Relaxed crystal structures

NaCoF3 (Pnma), relaxed in HSE06:
{"group": "Pnma", "cell": {"a": 5.625, "b": 7.787, "c": 5.433}, "sites": [["Na", "4c", 0.0577, 0.25, 0.4822], ["Co", "4a", 0, 0, 0], ["F", "4c", 0.4563, 0.25, 0.6089], ["F", "8d", 0.2027, 0.5575, 0.6993]]}

NaZnF3 (Pnma), relaxed in HSE06:
{"group": "Pnma", "cell": {"a": 5.611, "b": 7.796, "c": 5.425}, "sites": [["Na", "4c", 0.0562, 0.25, 0.4847], ["Zn", "4a", 0, 0, 0], ["F", "4c", 0.4612, 0.25, 0.6048], ["F", "8d", 0.2012, 0.5552, 0.6977]]}

AgZnF3 (Pnma), relaxed in HSE06:
{"group": "Pnma", "cell": {"a": 5.678, "b": 7.994, "c": 5.635}, "sites": [["Ag", "4c", 0.0316, 0.25, 0.4917], ["Zn", "4a", 0, 0, 0], ["F", "4c", 0.4834, 0.25, 0.5771], ["F", "8d", 0.2149, 0.54, 0.7141]]}

CsPbF3 (Pnma), relaxed in HSE06:
{"group": "Pnma", "cell": {"a": 6.841, "b": 9.674, "c": 6.853}, "sites": [["Cs", "4c", 0.0189, 0.25, 0.4961], ["Pb", "4a", 0, 0, 0], ["F", "4c", 0.4866, 0.25, 0.5583], ["F", "8d", 0.2226, 0.5309, 0.7225]]}

LiPbF3 (Pnma), relaxed in HSE06:
{"group": "Pnma", "cell": {"a": 5.836, "b": 7.787, "c": 5.556}, "sites": [["Pb", "4c", 0.0714, 0.25, 0.4906], ["Li", "4a", 0, 0, 0], ["F", "4c", 0.4794, 0.25, 0.5654], ["F", "8d", 0.2102, 0.5343, 0.7131]]}

RbPbF3 (Pnma), relaxed in HSE06:
{"group": "Pnma", "cell": {"a": 6.796, "b": 9.428, "c": 6.623}, "sites": [["Rb", "4c", 0.0447, 0.25, 0.4862], ["Pb", "4a", 0, 0, 0], ["F", "4c", 0.4593, 0.25, 0.5977], ["F", "8d", 0.209, 0.5528, 0.7066]]}

TlPbF3 (Pnma), relaxed in HSE06:
{"group": "Pnma", "cell": {"a": 6.768, "b": 9.463, "c": 6.602}, "sites": [["Tl", "4c", 0.0316, 0.25, 0.49], ["Pb", "4a", 0, 0, 0], ["F", "4c", 0.4667, 0.25, 0.6006], ["F", "8d", 0.1993, 0.5524, 0.696]]}

KPbF3 (Pnma), relaxed in HSE06:
{"group": "Pnma", "cell": {"a": 6.684, "b": 9.24, "c": 6.468}, "sites": [["K", "4c", 0.0526, 0.25, 0.4829], ["Pb", "4a", 0, 0, 0], ["F", "4c", 0.4398, 0.25, 0.6216], ["F", "8d", 0.2006, 0.5657, 0.6972]]}

TlHgF3 (Pnma), relaxed in HSE06:
{"group": "Pnma", "cell": {"a": 6.4, "b": 9.012, "c": 6.387}, "sites": [["Tl", "4c", 0.0286, 0.25, 0.4913], ["Hg", "4a", 0, 0, 0], ["F", "4c", 0.4794, 0.25, 0.5761], ["F", "8d", 0.2177, 0.5421, 0.7158]]}

AgCdF3 (Pnma), relaxed in r2SCAN:
{"group": "Pnma", "cell": {"a": 6.046, "b": 8.366, "c": 5.823}, "sites": [["Ag", "4c", 0.0651, 0.25, 0.4774], ["Cd", "4a", 0, 0, 0], ["F", "4c", 0.446, 0.25, 0.6257], ["F", "8d", 0.1967, 0.5667, 0.692]]}

RbHgF3 (Pnma), relaxed in HSE06:
{"group": "Pnma", "cell": {"a": 6.417, "b": 9.054, "c": 6.395}, "sites": [["Rb", "4c", 0.0281, 0.25, 0.4945], ["Hg", "4a", 0, 0, 0], ["F", "4c", 0.4835, 0.25, 0.5613], ["F", "8d", 0.2178, 0.5326, 0.716]]}

CdInF3 (Pnma), relaxed in HSE06:
{"group": "Pnma", "cell": {"a": 6.251, "b": 8.93, "c": 6.304}, "sites": [["In", "4c", 0.0545, 0.25, 0.4751], ["Cd", "4a", 0, 0, 0], ["F", "4c", 0.4537, 0.25, 0.5227], ["F", "8d", 0.2812, 0.5356, 0.7785]]}

RbHgF3 (P63cm), relaxed in HSE06:
{"group": "P6_3cm", "cell": {"a": 7.433, "c": 13.481}, "sites": [["Rb", "2a", 0, 0, 0.268], ["Rb", "4b", "1/3", "2/3", 0.2459], ["Hg", "6c", 0.3334, 0, 0.0044], ["F", "6c", 0.3179, 0, 0.1565], ["F", "6c", 0.6512, 0, 0.3524], ["F", "2a", 0, 0, 0.4882], ["F", "4b", "1/3", "2/3", 0.0152]]}

RbHgF3 (Pnma), relaxed in HSE06:
{"group": "Pnma", "cell": {"a": 7.688, "b": 3.766, "c": 12.94}, "sites": [["Rb", "4c", 0.4269, 0.25, 0.8165], ["Hg", "4c", 0.1814, 0.25, 0.0475], ["F", "4c", 0.2864, 0.25, 0.2002], ["F", "4c", 0.1699, 0.25, 0.4849], ["F", "4c", 0.022, 0.25, 0.9064]]}
